Relaxed structures from a DFT study of a neutral As atom on Si's site in H-covered Si(001)-2×1

They can include metastable forms and reference structures, such as a clean host or a free molecule. Learned potentials proposed many of the starting structures, and made any amorphous part.

A slab (AsH48Si223, net moment 0.9 μB), relaxed in r2SCAN+rVV10 with the first 64 atoms held:
272
Lattice="15.3748 0 0 0 15.3748 0 0 0 32.5" pbc="T T F"
H 1.133 1.922 6
H 2.711 1.922 6
H 4.977 1.922 6
H 6.554 1.922 6
H 8.82 1.922 6
H 10.398 1.922 6
H 12.664 1.922 6
H 14.242 1.922 6
H 1.133 5.766 6
H 2.711 5.766 6
H 4.977 5.766 6
H 6.554 5.766 6
H 8.82 5.766 6
H 10.398 5.766 6
H 12.664 5.766 6
H 14.242 5.766 6
H 1.133 9.609 6
H 2.711 9.609 6
H 4.977 9.609 6
H 6.554 9.609 6
H 8.82 9.609 6
H 10.398 9.609 6
H 12.664 9.609 6
H 14.242 9.609 6
H 1.133 13.453 6
H 2.711 13.453 6
H 4.977 13.453 6
H 6.554 13.453 6
H 8.82 13.453 6
H 10.398 13.453 6
H 12.664 13.453 6
H 14.242 13.453 6
Si 0 1.922 6.968
Si 3.844 1.922 6.968
Si 7.687 1.922 6.968
Si 11.531 1.922 6.968
Si 0 5.766 6.968
Si 3.844 5.766 6.968
Si 7.687 5.766 6.968
Si 11.531 5.766 6.968
Si 0 9.609 6.968
Si 3.844 9.609 6.968
Si 7.687 9.609 6.968
Si 11.531 9.609 6.968
Si 0 13.453 6.968
Si 3.844 13.453 6.968
Si 7.687 13.453 6.968
Si 11.531 13.453 6.968
Si 0 0 8.327
Si 3.844 0 8.327
Si 7.687 0 8.327
Si 11.531 0 8.327
Si 0 3.844 8.327
Si 3.844 3.844 8.327
Si 7.687 3.844 8.327
Si 11.531 3.844 8.327
Si 0 7.687 8.327
Si 3.844 7.687 8.327
Si 7.687 7.687 8.327
Si 11.531 7.687 8.327
Si 0 11.531 8.327
Si 3.844 11.531 8.327
Si 7.687 11.531 8.327
Si 11.531 11.531 8.327
Si 1.922 0 9.681
Si 5.766 0 9.687
Si 9.609 0 9.681
Si 13.453 0 9.687
Si 1.922 3.844 9.681
Si 5.766 3.844 9.687
Si 9.609 3.844 9.681
Si 13.453 3.844 9.687
Si 1.922 7.688 9.681
Si 5.766 7.687 9.687
Si 9.609 7.687 9.681
Si 13.453 7.687 9.687
Si 1.922 11.531 9.681
Si 5.766 11.531 9.687
Si 9.609 11.531 9.681
Si 13.453 11.531 9.687
Si 1.922 1.922 11.037
Si 5.765 1.922 11.049
Si 9.609 1.922 11.037
Si 13.453 1.922 11.048
Si 1.922 5.765 11.037
Si 5.765 5.766 11.049
Si 9.609 5.766 11.037
Si 13.453 5.765 11.049
Si 1.922 9.609 11.037
Si 5.765 9.609 11.049
Si 9.609 9.609 11.037
Si 13.453 9.61 11.049
Si 1.922 13.453 11.037
Si 5.766 13.452 11.048
Si 9.609 13.453 11.037
Si 13.453 13.453 11.048
Si 0.007 1.923 12.4
Si 3.837 1.922 12.401
Si 7.694 1.922 12.402
Si 11.524 1.922 12.402
Si 0.007 5.766 12.402
Si 3.837 5.765 12.402
Si 7.694 5.766 12.402
Si 11.524 5.765 12.402
Si 0.006 9.61 12.401
Si 3.837 9.61 12.402
Si 7.694 9.609 12.402
Si 11.524 9.609 12.402
Si 0.007 13.453 12.4
Si 3.837 13.452 12.401
Si 7.694 13.453 12.401
Si 11.524 13.453 12.402
Si 0.011 0.001 13.757
Si 3.832 0 13.76
Si 7.698 0 13.76
Si 11.52 0 13.76
Si 0.011 3.844 13.76
Si 3.832 3.843 13.761
Si 7.698 3.844 13.761
Si 11.521 3.843 13.761
Si 0.011 7.688 13.759
Si 3.832 7.688 13.761
Si 7.698 7.687 13.761
Si 11.52 7.687 13.76
Si 0.011 11.532 13.76
Si 3.832 11.531 13.761
Si 7.698 11.531 13.761
Si 11.52 11.531 13.761
Si 1.921 0.001 15.139
Si 5.765 0 15.096
Si 9.609 0 15.142
Si 13.454 0 15.094
Si 1.921 3.843 15.143
Si 5.766 3.843 15.097
Si 9.609 3.843 15.142
Si 13.454 3.843 15.097
Si 1.921 7.688 15.142
Si 5.764 7.688 15.097
Si 9.61 7.686 15.142
Si 13.453 7.687 15.097
Si 1.921 11.532 15.142
Si 5.766 11.532 15.097
Si 9.609 11.532 15.143
Si 13.453 11.532 15.097
Si 5.764 1.921 16.447
Si 13.455 1.92 16.445
Si 5.765 5.766 16.446
Si 13.454 5.765 16.447
Si 5.764 9.609 16.446
Si 13.454 9.609 16.446
Si 5.764 13.454 16.447
Si 13.455 13.455 16.446
Si 1.922 1.92 16.511
Si 9.609 1.921 16.511
Si 1.92 5.766 16.511
Si 9.61 5.765 16.511
Si 1.921 9.61 16.511
Si 9.609 9.608 16.51
Si 1.921 13.455 16.509
Si 9.609 13.453 16.512
Si 3.878 1.92 17.837
Si 7.652 1.919 17.837
Si 11.569 1.916 17.834
Si 15.341 1.92 17.837
Si 3.876 5.767 17.836
Si 7.654 5.762 17.835
Si 11.565 5.765 17.836
Si 15.341 5.764 17.838
Si 3.877 9.612 17.836
Si 7.652 9.611 17.835
Si 11.567 9.61 17.835
Si 15.34 9.609 17.839
Si 3.874 13.459 17.836
Si 7.653 13.454 17.838
Si 11.566 13.458 17.835
Si 15.342 13.452 17.838
Si 3.891 0.002 19.2
Si 7.639 -0.001 19.201
Si 11.58 0 19.2
Si 15.327 -0.001 19.197
Si 3.888 3.845 19.194
Si 7.636 3.841 19.195
Si 11.587 3.838 19.189
Si 15.328 3.841 19.196
Si 3.886 7.69 19.194
Si 7.636 7.687 19.191
Si 11.584 7.688 19.192
Si 15.327 7.686 19.196
Si 3.887 11.536 19.193
Si 7.635 11.53 19.194
Si 11.585 11.535 19.19
Si 15.327 11.531 19.197
Si 9.612 3.823 20.44
Si 9.612 7.687 20.444
Si 9.609 11.548 20.441
Si 1.922 0 20.457
Si 9.611 -0.001 20.459
Si 1.92 3.843 20.457
Si 1.921 7.688 20.458
Si 1.92 11.535 20.457
Si 13.457 3.834 20.649
Si 5.76 7.69 20.645
Si 5.765 11.539 20.648
Si 5.763 0.002 20.656
Si 13.452 0 20.654
Si 5.766 3.836 20.651
Si 13.45 7.688 20.653
Si 13.454 11.535 20.651
Si 9.63 5.751 21.737
Si 9.621 9.622 21.745
Si 1.92 1.922 21.78
Si 9.612 1.919 21.782
Si 1.92 5.765 21.777
Si 1.918 9.611 21.776
Si 1.92 13.455 21.779
Si 9.61 13.453 21.778
Si 5.738 5.766 22.036
Si 13.463 5.761 22.041
Si 5.733 9.613 22.032
Si 13.46 9.61 22.044
Si 5.761 1.922 22.055
Si 13.456 1.918 22.051
Si 5.76 13.454 22.053
Si 13.455 13.454 22.052
Si 7.802 5.653 23.196
Si 7.789 9.724 23.204
Si 0.112 1.922 23.284
Si 3.728 1.919 23.283
Si 7.799 1.914 23.278
Si 11.423 1.91 23.28
Si 11.419 5.73 23.259
Si 0.115 5.764 23.284
Si 3.72 5.763 23.29
Si 0.113 9.613 23.285
Si 3.719 9.611 23.289
Si 11.416 9.639 23.262
Si 0.113 13.455 23.282
Si 3.727 13.455 23.284
Si 7.799 13.461 23.273
Si 11.419 13.459 23.278
As 8.427 7.683 24.351
Si 10.875 7.679 24.435
Si 0.717 0.001 24.505
Si 3.122 -0.001 24.506
Si 8.41 -0.001 24.5
Si 0.716 3.842 24.504
Si 3.121 3.838 24.506
Si 8.417 3.818 24.513
Si 10.816 3.828 24.502
Si 0.713 7.688 24.502
Si 3.119 7.687 24.506
Si 0.716 11.535 24.504
Si 3.121 11.537 24.506
Si 10.812 11.545 24.502
Si 8.413 11.561 24.514
Si 10.811 15.371 24.502
H 7.922 7.672 25.775
H 0.179 0 25.898
H 3.662 0 25.899
H 0.178 3.848 25.898
H 3.66 3.842 25.9
H 7.843 3.872 25.89
H 11.358 3.857 25.894
H 0.177 7.688 25.896
H 3.657 7.686 25.901
H 11.207 7.682 25.889
H 0.178 11.532 25.897
H 3.66 11.531 25.899
H 7.84 11.517 25.892
H 11.353 11.52 25.894
H 7.866 15.373 25.892
H 11.353 15.369 25.894

A slab (AsH48Si223, net moment 1 μB), relaxed in r2SCAN+rVV10 with the first 64 atoms held:
272
Lattice="15.3748 0 0 0 15.3748 0 0 0 32.5" pbc="T T F"
H 1.133 1.922 6
H 2.711 1.922 6
H 4.977 1.922 6
H 6.554 1.922 6
H 8.82 1.922 6
H 10.398 1.922 6
H 12.664 1.922 6
H 14.242 1.922 6
H 1.133 5.766 6
H 2.711 5.766 6
H 4.977 5.766 6
H 6.554 5.766 6
H 8.82 5.766 6
H 10.398 5.766 6
H 12.664 5.766 6
H 14.242 5.766 6
H 1.133 9.609 6
H 2.711 9.609 6
H 4.977 9.609 6
H 6.554 9.609 6
H 8.82 9.609 6
H 10.398 9.609 6
H 12.664 9.609 6
H 14.242 9.609 6
H 1.133 13.453 6
H 2.711 13.453 6
H 4.977 13.453 6
H 6.554 13.453 6
H 8.82 13.453 6
H 10.398 13.453 6
H 12.664 13.453 6
H 14.242 13.453 6
Si 0 1.922 6.968
Si 3.844 1.922 6.968
Si 7.687 1.922 6.968
Si 11.531 1.922 6.968
Si 0 5.766 6.968
Si 3.844 5.766 6.968
Si 7.687 5.766 6.968
Si 11.531 5.766 6.968
Si 0 9.609 6.968
Si 3.844 9.609 6.968
Si 7.687 9.609 6.968
Si 11.531 9.609 6.968
Si 0 13.453 6.968
Si 3.844 13.453 6.968
Si 7.687 13.453 6.968
Si 11.531 13.453 6.968
Si 0 0 8.327
Si 3.844 0 8.327
Si 7.687 0 8.327
Si 11.531 0 8.327
Si 0 3.844 8.327
Si 3.844 3.844 8.327
Si 7.687 3.844 8.327
Si 11.531 3.844 8.327
Si 0 7.687 8.327
Si 3.844 7.687 8.327
Si 7.687 7.687 8.327
Si 11.531 7.687 8.327
Si 0 11.531 8.327
Si 3.844 11.531 8.327
Si 7.687 11.531 8.327
Si 11.531 11.531 8.327
Si 1.922 0 9.682
Si 5.766 0 9.687
Si 9.609 0 9.681
Si 13.453 0.001 9.686
Si 1.922 3.843 9.682
Si 5.766 3.843 9.687
Si 9.609 3.844 9.681
Si 13.453 3.844 9.687
Si 1.922 7.688 9.682
Si 5.766 7.687 9.687
Si 9.609 7.687 9.681
Si 13.453 7.687 9.687
Si 1.922 11.531 9.682
Si 5.766 11.531 9.687
Si 9.61 11.531 9.681
Si 13.453 11.531 9.687
Si 1.922 1.921 11.037
Si 5.766 1.921 11.048
Si 9.61 1.922 11.037
Si 13.453 1.922 11.048
Si 1.922 5.765 11.037
Si 5.766 5.766 11.048
Si 9.61 5.765 11.037
Si 13.453 5.765 11.048
Si 1.922 9.61 11.038
Si 5.766 9.609 11.048
Si 9.61 9.609 11.037
Si 13.453 9.609 11.048
Si 1.921 13.453 11.038
Si 5.766 13.452 11.048
Si 9.61 13.453 11.038
Si 13.452 13.454 11.047
Si 0.007 1.921 12.402
Si 3.838 1.921 12.401
Si 7.695 1.921 12.402
Si 11.525 1.921 12.402
Si 0.006 5.765 12.402
Si 3.838 5.765 12.402
Si 7.694 5.765 12.402
Si 11.525 5.765 12.402
Si 0.006 9.61 12.402
Si 3.838 9.609 12.401
Si 7.695 9.609 12.401
Si 11.525 9.609 12.402
Si 0.003 13.453 12.4
Si 3.838 13.452 12.401
Si 7.695 13.452 12.402
Si 11.525 13.452 12.402
Si 0.009 0 13.76
Si 3.835 -0.001 13.761
Si 7.7 -0.001 13.761
Si 11.521 0 13.761
Si 0.01 3.843 13.761
Si 3.835 3.843 13.76
Si 7.699 3.843 13.76
Si 11.522 3.843 13.761
Si 0.011 7.687 13.761
Si 3.834 7.688 13.761
Si 7.699 7.687 13.76
Si 11.522 7.687 13.761
Si 0.008 11.533 13.759
Si 3.835 11.531 13.761
Si 7.699 11.53 13.761
Si 11.521 11.53 13.761
Si 5.768 -0.001 15.098
Si 9.611 -0.001 15.143
Si 13.453 0 15.1
Si 1.923 3.843 15.14
Si 5.767 3.842 15.097
Si 9.611 3.841 15.141
Si 13.453 3.842 15.1
Si 1.922 7.688 15.14
Si 5.767 7.688 15.097
Si 9.61 7.688 15.141
Si 13.454 7.687 15.099
Si 1.92 11.533 15.136
Si 5.767 11.531 15.098
Si 9.61 11.531 15.143
Si 13.452 11.529 15.101
Si 1.921 15.372 15.137
Si 5.768 1.92 16.447
Si 5.767 5.765 16.445
Si 13.455 5.764 16.449
Si 5.767 9.61 16.448
Si 5.769 13.452 16.449
Si 13.454 13.452 16.449
Si 1.921 1.918 16.503
Si 9.612 1.921 16.511
Si 13.452 1.922 16.453
Si 1.924 5.765 16.507
Si 9.612 5.764 16.508
Si 1.92 9.614 16.502
Si 9.611 9.609 16.511
Si 13.452 9.607 16.453
Si 1.925 13.452 16.507
Si 9.611 13.452 16.513
Si 3.875 1.916 17.831
Si 7.658 1.916 17.839
Si 11.562 1.921 17.846
Si 15.346 1.917 17.837
Si 3.88 5.766 17.836
Si 7.656 5.764 17.834
Si 11.566 5.764 17.84
Si 15.345 5.764 17.838
Si 3.873 9.618 17.828
Si 7.658 9.61 17.839
Si 11.562 9.608 17.845
Si 15.345 9.609 17.838
Si 3.88 13.453 17.836
Si 7.657 13.451 17.841
Si 11.567 13.452 17.841
Si 15.345 13.451 17.835
Si 3.895 -0.001 19.198
Si 3.887 3.839 19.188
Si 7.645 3.842 19.191
Si 11.582 3.848 19.203
Si 15.331 3.84 19.194
Si 3.886 7.695 19.184
Si 7.644 7.684 19.191
Si 11.58 7.681 19.203
Si 15.331 7.686 19.196
Si 3.895 11.534 19.196
Si 7.644 11.529 19.202
Si 11.582 11.531 19.202
Si 15.332 11.531 19.197
Si 7.644 15.372 19.202
Si 11.583 15.372 19.202
Si 15.332 15.37 19.196
Si 1.926 3.839 20.457
Si 9.607 3.83 20.463
Si 1.926 7.689 20.456
Si 9.604 7.694 20.465
Si 1.927 11.531 20.456
Si 9.613 11.532 20.463
Si 1.925 15.372 20.456
Si 9.614 15.368 20.463
Si 5.765 3.825 20.63
Si 5.762 7.706 20.628
Si 13.461 3.84 20.651
Si 13.459 7.687 20.651
Si 5.767 11.535 20.652
Si 13.46 11.533 20.652
Si 5.769 15.369 20.654
Si 13.461 15.367 20.652
Si 1.927 1.918 21.777
Si 9.622 1.914 21.785
Si 1.929 5.764 21.773
Si 9.666 5.761 21.773
Si 1.927 9.611 21.777
Si 9.619 9.612 21.785
Si 9.614 13.449 21.79
Si 1.926 13.451 21.78
Si 5.768 1.919 22.049
Si 13.466 1.915 22.046
Si 5.695 5.769 21.963
Si 13.472 5.762 22.04
Si 5.765 9.611 22.047
Si 13.464 9.609 22.047
Si 5.769 13.452 22.053
Si 13.459 13.45 22.054
Si 0.121 1.919 23.283
Si 3.735 1.917 23.279
Si 7.807 1.909 23.276
Si 11.436 1.908 23.281
Si 0.124 5.765 23.282
Si 3.729 5.763 23.289
As 7.801 5.76 23.286
Si 11.452 5.759 23.304
Si 0.121 9.61 23.281
Si 3.735 9.611 23.279
Si 7.802 9.616 23.274
Si 11.432 9.614 23.282
Si 11.427 13.447 23.289
Si 0.119 13.452 23.283
Si 3.735 13.451 23.281
Si 7.801 13.45 23.288
Si 8.419 -0.001 24.509
Si 0.726 3.842 24.502
Si 3.133 3.836 24.503
Si 8.481 3.779 24.514
Si 10.86 3.823 24.51
Si 0.726 7.688 24.501
Si 3.132 7.691 24.502
Si 8.472 7.743 24.509
Si 10.852 7.696 24.506
Si 0.726 11.53 24.503
Si 3.131 11.53 24.504
Si 8.414 11.525 24.509
Si 10.817 11.526 24.508
Si 0.726 15.373 24.504
Si 3.131 15.371 24.503
Si 10.821 15.37 24.507
H 0.188 0.001 25.898
H 3.671 0.001 25.895
H 7.877 0.01 25.9
H 11.358 0.003 25.9
H 0.192 3.846 25.896
H 3.676 3.84 25.894
H 11.381 3.839 25.909
H 7.872 3.94 25.866
H 7.865 7.581 25.861
H 0.191 7.686 25.895
H 3.673 7.684 25.893
H 11.365 7.683 25.908
H 0.188 11.527 25.897
H 3.671 11.527 25.896
H 7.872 11.516 25.9
H 11.355 11.518 25.901

A slab (AsH48Si223, net moment 1 μB), relaxed in r2SCAN+rVV10 with the first 64 atoms held:
272
Lattice="15.3748 0 0 0 15.3748 0 0 0 32.5" pbc="T T F"
H 1.133 1.922 6
H 2.711 1.922 6
H 4.977 1.922 6
H 6.554 1.922 6
H 8.82 1.922 6
H 10.398 1.922 6
H 12.664 1.922 6
H 14.242 1.922 6
H 1.133 5.766 6
H 2.711 5.766 6
H 4.977 5.766 6
H 6.554 5.766 6
H 8.82 5.766 6
H 10.398 5.766 6
H 12.664 5.766 6
H 14.242 5.766 6
H 1.133 9.609 6
H 2.711 9.609 6
H 4.977 9.609 6
H 6.554 9.609 6
H 8.82 9.609 6
H 10.398 9.609 6
H 12.664 9.609 6
H 14.242 9.609 6
H 1.133 13.453 6
H 2.711 13.453 6
H 4.977 13.453 6
H 6.554 13.453 6
H 8.82 13.453 6
H 10.398 13.453 6
H 12.664 13.453 6
H 14.242 13.453 6
Si 0 1.922 6.968
Si 3.844 1.922 6.968
Si 7.687 1.922 6.968
Si 11.531 1.922 6.968
Si 0 5.766 6.968
Si 3.844 5.766 6.968
Si 7.687 5.766 6.968
Si 11.531 5.766 6.968
Si 0 9.609 6.968
Si 3.844 9.609 6.968
Si 7.687 9.609 6.968
Si 11.531 9.609 6.968
Si 0 13.453 6.968
Si 3.844 13.453 6.968
Si 7.687 13.453 6.968
Si 11.531 13.453 6.968
Si 0 0 8.327
Si 3.844 0 8.327
Si 7.687 0 8.327
Si 11.531 0 8.327
Si 0 3.844 8.327
Si 3.844 3.844 8.327
Si 7.687 3.844 8.327
Si 11.531 3.844 8.327
Si 0 7.687 8.327
Si 3.844 7.687 8.327
Si 7.687 7.687 8.327
Si 11.531 7.687 8.327
Si 0 11.531 8.327
Si 3.844 11.531 8.327
Si 7.687 11.531 8.327
Si 11.531 11.531 8.327
Si 1.922 0 9.682
Si 5.766 0 9.687
Si 9.609 0 9.681
Si 13.453 0 9.686
Si 1.922 3.844 9.681
Si 5.766 3.844 9.687
Si 9.609 3.843 9.681
Si 13.453 3.843 9.687
Si 1.922 7.688 9.681
Si 5.766 7.687 9.687
Si 9.609 7.688 9.681
Si 13.453 7.688 9.687
Si 1.922 11.531 9.681
Si 5.766 11.531 9.687
Si 9.609 11.531 9.681
Si 13.453 11.531 9.686
Si 1.922 1.922 11.037
Si 5.766 1.922 11.048
Si 9.61 1.922 11.038
Si 13.453 1.921 11.047
Si 1.921 5.766 11.037
Si 5.766 5.766 11.048
Si 9.61 5.765 11.037
Si 13.453 5.766 11.047
Si 1.922 9.61 11.038
Si 5.766 9.609 11.048
Si 9.61 9.61 11.037
Si 13.453 9.61 11.047
Si 1.922 13.453 11.038
Si 5.766 13.453 11.049
Si 9.609 13.453 11.038
Si 13.453 13.453 11.046
Si 0.007 1.921 12.402
Si 3.837 1.922 12.402
Si 7.694 1.922 12.402
Si 11.526 1.921 12.401
Si 0.006 5.766 12.401
Si 3.837 5.766 12.401
Si 7.695 5.766 12.401
Si 11.525 5.765 12.401
Si 0.006 9.61 12.401
Si 3.837 9.609 12.402
Si 7.694 9.61 12.402
Si 11.525 9.61 12.402
Si 0.005 13.454 12.4
Si 3.837 13.453 12.403
Si 7.694 13.454 12.403
Si 11.526 13.452 12.4
Si 0.01 -0.001 13.761
Si 3.833 0 13.762
Si 7.698 0.001 13.762
Si 0.01 3.843 13.76
Si 3.833 3.844 13.76
Si 7.699 3.844 13.761
Si 11.522 3.843 13.76
Si 0.009 7.688 13.76
Si 3.833 7.687 13.76
Si 7.698 7.687 13.76
Si 11.522 7.688 13.76
Si 0.009 11.533 13.76
Si 3.834 11.53 13.761
Si 7.698 11.531 13.762
Si 11.521 11.532 13.761
Si 11.522 15.373 13.76
Si 1.921 -0.001 15.141
Si 5.765 0 15.099
Si 9.611 -0.002 15.14
Si 13.453 -0.001 15.099
Si 1.921 3.843 15.139
Si 5.766 3.844 15.097
Si 9.611 3.842 15.139
Si 13.454 3.844 15.098
Si 1.92 7.689 15.139
Si 5.765 7.688 15.097
Si 9.611 7.688 15.14
Si 13.453 7.687 15.098
Si 1.92 11.533 15.139
Si 5.766 11.531 15.099
Si 9.61 11.532 15.141
Si 13.453 11.532 15.099
Si 5.766 1.923 16.449
Si 13.453 1.922 16.448
Si 5.766 5.766 16.447
Si 13.453 5.766 16.448
Si 5.766 9.608 16.449
Si 13.453 9.609 16.448
Si 13.453 13.453 16.449
Si 1.919 1.922 16.508
Si 9.613 1.92 16.507
Si 1.919 5.767 16.506
Si 9.613 5.765 16.506
Si 1.918 9.611 16.507
Si 9.612 9.609 16.508
Si 1.922 13.452 16.511
Si 5.766 13.453 16.451
Si 9.61 13.453 16.511
Si 3.877 1.92 17.837
Si 7.656 1.916 17.836
Si 11.566 1.921 17.839
Si 15.341 1.921 17.839
Si 3.872 5.768 17.833
Si 7.659 5.764 17.833
Si 11.564 5.766 17.84
Si 15.342 5.765 17.839
Si 3.875 9.615 17.835
Si 7.655 9.611 17.838
Si 11.565 9.61 17.839
Si 15.34 9.61 17.839
Si 3.876 13.454 17.842
Si 7.655 13.452 17.842
Si 11.563 13.454 17.84
Si 15.343 13.451 17.839
Si 3.892 0.003 19.201
Si 7.643 0 19.201
Si 11.581 0.001 19.2
Si 15.327 -0.001 19.198
Si 3.878 3.847 19.189
Si 7.656 3.842 19.187
Si 11.582 3.844 19.198
Si 15.324 3.843 19.198
Si 3.876 7.689 19.186
Si 7.654 7.684 19.19
Si 11.582 7.688 19.199
Si 15.325 7.687 19.198
Si 3.889 11.531 19.201
Si 7.64 11.528 19.201
Si 11.579 11.532 19.199
Si 15.326 11.53 19.199
Si 1.922 -0.001 20.459
Si 9.612 -0.001 20.46
Si 1.917 3.84 20.46
Si 9.613 3.84 20.46
Si 1.918 7.691 20.459
Si 9.614 7.691 20.461
Si 1.92 11.532 20.46
Si 9.61 11.532 20.459
Si 5.768 3.774 20.599
Si 5.762 7.758 20.599
Si 5.767 0.003 20.653
Si 13.454 0 20.653
Si 13.454 3.843 20.657
Si 13.453 7.688 20.656
Si 5.765 11.528 20.652
Si 13.453 11.531 20.653
Si 1.922 1.919 21.784
Si 9.611 1.92 21.786
Si 1.913 5.766 21.771
Si 9.618 5.765 21.773
Si 1.92 9.611 21.785
Si 9.61 9.612 21.785
Si 1.921 13.453 21.782
Si 9.611 13.453 21.782
Si 13.454 1.92 22.05
As 5.766 5.766 22.048
Si 13.453 9.611 22.05
Si 13.453 13.453 22.05
Si 5.768 1.915 22.066
Si 13.453 5.766 22.054
Si 5.764 9.617 22.066
Si 5.766 13.453 22.055
Si 0.111 1.92 23.285
Si 3.731 1.913 23.287
Si 7.803 1.915 23.292
Si 11.424 1.917 23.286
Si 0.117 5.766 23.285
Si 3.667 5.768 23.321
Si 7.866 5.763 23.325
Si 11.415 5.765 23.286
Si 0.109 9.613 23.286
Si 3.729 9.616 23.29
Si 7.801 9.617 23.288
Si 11.421 9.611 23.285
Si 0.112 13.454 23.283
Si 3.73 13.452 23.282
Si 7.802 13.453 23.283
Si 11.421 13.452 23.283
Si 0.722 3.841 24.504
Si 3.127 3.825 24.519
Si 8.412 3.824 24.525
Si 10.816 3.839 24.506
Si 0.717 7.691 24.505
Si 3.122 7.706 24.523
Si 8.407 7.707 24.521
Si 10.811 7.69 24.505
Si 0.717 11.535 24.506
Si 3.12 11.538 24.509
Si 8.41 11.538 24.508
Si 10.814 11.533 24.506
Si 0.718 15.373 24.506
Si 3.122 15.368 24.508
Si 8.412 15.368 24.509
Si 10.816 15.37 24.506
H 0.181 0.001 25.899
H 3.671 3.842 25.909
H 7.868 3.84 25.915
H 11.35 3.848 25.9
H 0.191 3.85 25.9
H 0.185 7.681 25.9
H 3.667 7.689 25.912
H 7.864 7.691 25.912
H 11.343 7.681 25.9
H 0.178 11.534 25.899
H 3.661 11.535 25.901
H 7.869 11.534 25.9
H 11.352 11.53 25.899
H 3.663 15.372 25.899
H 7.872 15.37 25.901
H 11.354 15.372 25.899
